Relaxed surfaces of N4Ta6Nb3Tl3 (P63/mcm)

Miller indices refer to the conventional cell with roughly a = 5.3 Å, c = 40.4 Å. A slab's termination, or an adsorbate's site, needn't be the most stable one. Unless it was free, the lattice is the bulk crystal's, which may come from another functional.

A (0001) slab (16 N, 12 Nb, 24 Ta and 12 Tl atoms), relaxed in PBEsol:
64
Lattice="5.3311 0 0 -2.6655 4.6168 0 0 0 51.956" pbc="T T F"
Tl -1.781 3.102 6.39
Tl 3.534 0.035 7.463
Tl 0.883 1.582 7.463
Nb -0.902 1.579 9.908
Nb 1.814 3.107 9.907
Nb -0.918 4.608 9.907
N 2.656 1.54 11.117
N 0.018 3.095 11.117
Ta 3.57 0.006 12.316
Ta 0.89 1.536 12.316
Ta -1.774 3.09 12.317
N 0.005 0.007 13.519
Ta 1.784 0.004 14.724
Ta -0.879 1.54 14.732
Ta 1.785 3.081 14.724
N 2.671 1.543 15.957
N 0.008 3.084 15.957
Ta 3.561 0.004 17.187
Ta 0.896 1.543 17.187
Ta -1.77 3.083 17.188
N 0.006 0.006 18.395
Ta 1.78 0.006 19.597
Ta -0.882 1.544 19.594
Ta 1.785 3.087 19.596
N 2.672 1.545 20.792
N 0.006 3.083 20.792
Nb 3.567 0.006 22.017
Nb 0.891 1.539 22.017
Nb -1.775 3.09 22.017
Tl 1.784 0.007 24.489
Tl -0.883 1.547 24.489
Tl 1.782 3.084 24.489
Tl -0.883 1.539 27.415
Tl 1.782 3.076 27.415
Tl -0.882 4.616 27.415
Nb 3.567 0 29.887
Nb 0.891 1.533 29.887
Nb -1.775 3.084 29.888
N 2.671 1.54 31.112
N 0.006 3.078 31.112
Ta 1.78 0 32.308
Ta -0.881 1.536 32.308
Ta 1.784 3.079 32.31
N 0.006 0 33.509
Ta 3.561 0.002 34.717
Ta 0.895 1.54 34.716
Ta -1.77 3.08 34.717
N 2.673 1.539 35.947
N 0.005 3.08 35.947
Ta 1.784 0.003 37.18
Ta -0.881 1.541 37.18
Ta 1.786 3.083 37.172
N -2.66 4.616 38.385
Ta 3.57 0 39.588
Ta 0.891 1.533 39.587
Ta -1.776 3.087 39.588
N 2.684 1.528 40.788
N -0.01 3.083 40.788
Nb 1.748 0.015 41.997
Nb -0.852 1.516 41.997
Nb 1.764 3.044 41.996
Tl 3.549 3.041 44.441
Tl 0.868 4.588 44.441
Tl 0.885 1.521 45.514
